Relaxed surfaces of SmCu2Ga2 (I4/mmm)

Miller indices refer to the conventional cell with roughly a = 4.2 Å, c = 10.1 Å. A slab's termination, or an adsorbate's site, needn't be the most stable one. Unless it was free, the lattice is the bulk crystal's, which may come from another functional.

A (103) slab (8 Cu, 8 Ga and 4 Sm atoms), relaxed in r2SCAN:
20
Lattice="4.2018 0 0 -2.1009 7.9872 0 0 0 24.4936" pbc="T T F"
Cu 2.103 1.513 8.099
Ga 0.003 2.59 8.261
Ga 0.002 7.126 8.352
Sm 2.102 4.828 8.586
Cu 0.002 0.206 8.887
Cu 0 6.007 10.505
Ga -0.001 3.621 10.61
Sm 2.101 1.383 11.032
Ga 2.101 6.994 11.167
Cu 2.1 4.538 11.581
Cu 0.001 2.846 12.913
Ga 0 0.39 13.327
Sm 0 6.001 13.462
Ga 2.102 3.763 13.884
Cu 2.101 1.376 13.989
Cu 2.099 7.178 15.607
Sm -0.002 2.556 15.908
Ga 2.099 0.258 16.142
Ga 2.098 4.794 16.232
Cu -0.002 5.871 16.394

A (103) slab with H2O added as an adsorbate (16 Cu, 16 Ga, 2 H, 1 O and 8 Sm atoms), relaxed in r2SCAN with the first 20 atoms held:
43
Lattice="2.1009 7.9872 0 -8.4035 0 0 0 0 24.4936" pbc="T T F"
Cu -6.3 1.513 6.849
Cu -2.098 1.513 6.849
Ga -4.199 2.59 7.011
Ga 0.003 2.59 7.011
Ga -4.2 7.126 7.102
Ga 0.002 7.126 7.102
Sm -6.301 4.828 7.336
Sm -2.099 4.828 7.336
Cu -4.2 0.206 7.637
Cu 0.002 0.206 7.637
Cu -4.202 6.007 9.255
Cu 0 6.007 9.255
Ga -4.202 3.621 9.36
Ga -0.001 3.621 9.36
Sm -6.302 1.383 9.782
Sm -2.1 1.383 9.782
Ga -6.303 6.994 9.917
Ga -2.101 6.994 9.917
Cu -6.304 4.538 10.331
Cu -2.102 4.538 10.331
Cu -4.203 2.841 11.659
Cu -0.01 2.839 11.662
Ga -4.202 0.388 12.082
Ga -0.004 0.386 12.083
Sm -4.206 5.995 12.208
Sm -0.005 6 12.206
Ga -6.314 3.76 12.628
Ga -2.101 3.765 12.639
Cu -6.312 1.378 12.734
Cu -2.096 1.385 12.736
Cu -6.319 7.172 14.356
Cu -2.118 7.157 14.351
Sm -4.216 2.546 14.638
Sm -0.001 2.532 14.753
Ga -6.309 0.237 14.871
Ga -2.13 0.238 14.866
Ga -6.313 4.798 14.964
Ga -2.118 4.787 14.986
Cu -4.215 5.857 15.149
Cu -0.015 5.855 15.138
O -0.31 2.468 17.233
H -0.853 3.249 17.419
H -0.827 1.704 17.519

A (103) slab with NH3 added as an adsorbate (16 Cu, 16 Ga, 3 H, 1 N and 8 Sm atoms), relaxed in r2SCAN with the first 20 atoms held:
44
Lattice="2.1009 7.9872 0 -8.4035 0 0 0 0 24.4936" pbc="T T F"
Cu -6.3 1.513 6.849
Cu -2.098 1.513 6.849
Ga -4.199 2.59 7.011
Ga 0.003 2.59 7.011
Ga -4.2 7.126 7.102
Ga 0.002 7.126 7.102
Sm -6.301 4.828 7.336
Sm -2.099 4.828 7.336
Cu -4.2 0.206 7.637
Cu 0.002 0.206 7.637
Cu -4.202 6.007 9.255
Cu 0 6.007 9.255
Ga -4.202 3.621 9.36
Ga -0.001 3.621 9.36
Sm -6.302 1.383 9.782
Sm -2.1 1.383 9.782
Ga -6.303 6.994 9.917
Ga -2.101 6.994 9.917
Cu -6.304 4.538 10.331
Cu -2.102 4.538 10.331
Cu -4.203 2.837 11.664
Cu -0.003 2.843 11.659
Ga -4.206 0.384 12.086
Ga -0.005 0.389 12.086
Sm -4.205 6.002 12.2
Sm -0.003 5.995 12.205
Ga -6.299 3.769 12.636
Ga -2.11 3.774 12.642
Cu -6.297 1.388 12.726
Cu -2.116 1.389 12.733
Cu -6.305 7.136 14.348
Cu -2.099 7.142 14.351
Sm -0.002 2.536 14.628
Ga -6.317 0.223 14.848
Sm -4.205 2.523 14.774
Ga -2.088 0.229 14.862
Ga -6.306 4.77 15
Ga -2.094 4.772 15.011
Cu -4.2 5.84 15.127
Cu 0.001 5.848 15.15
N -4.205 2.294 17.335
H -4.198 1.323 17.63
H -5.024 2.739 17.734
H -3.39 2.75 17.729
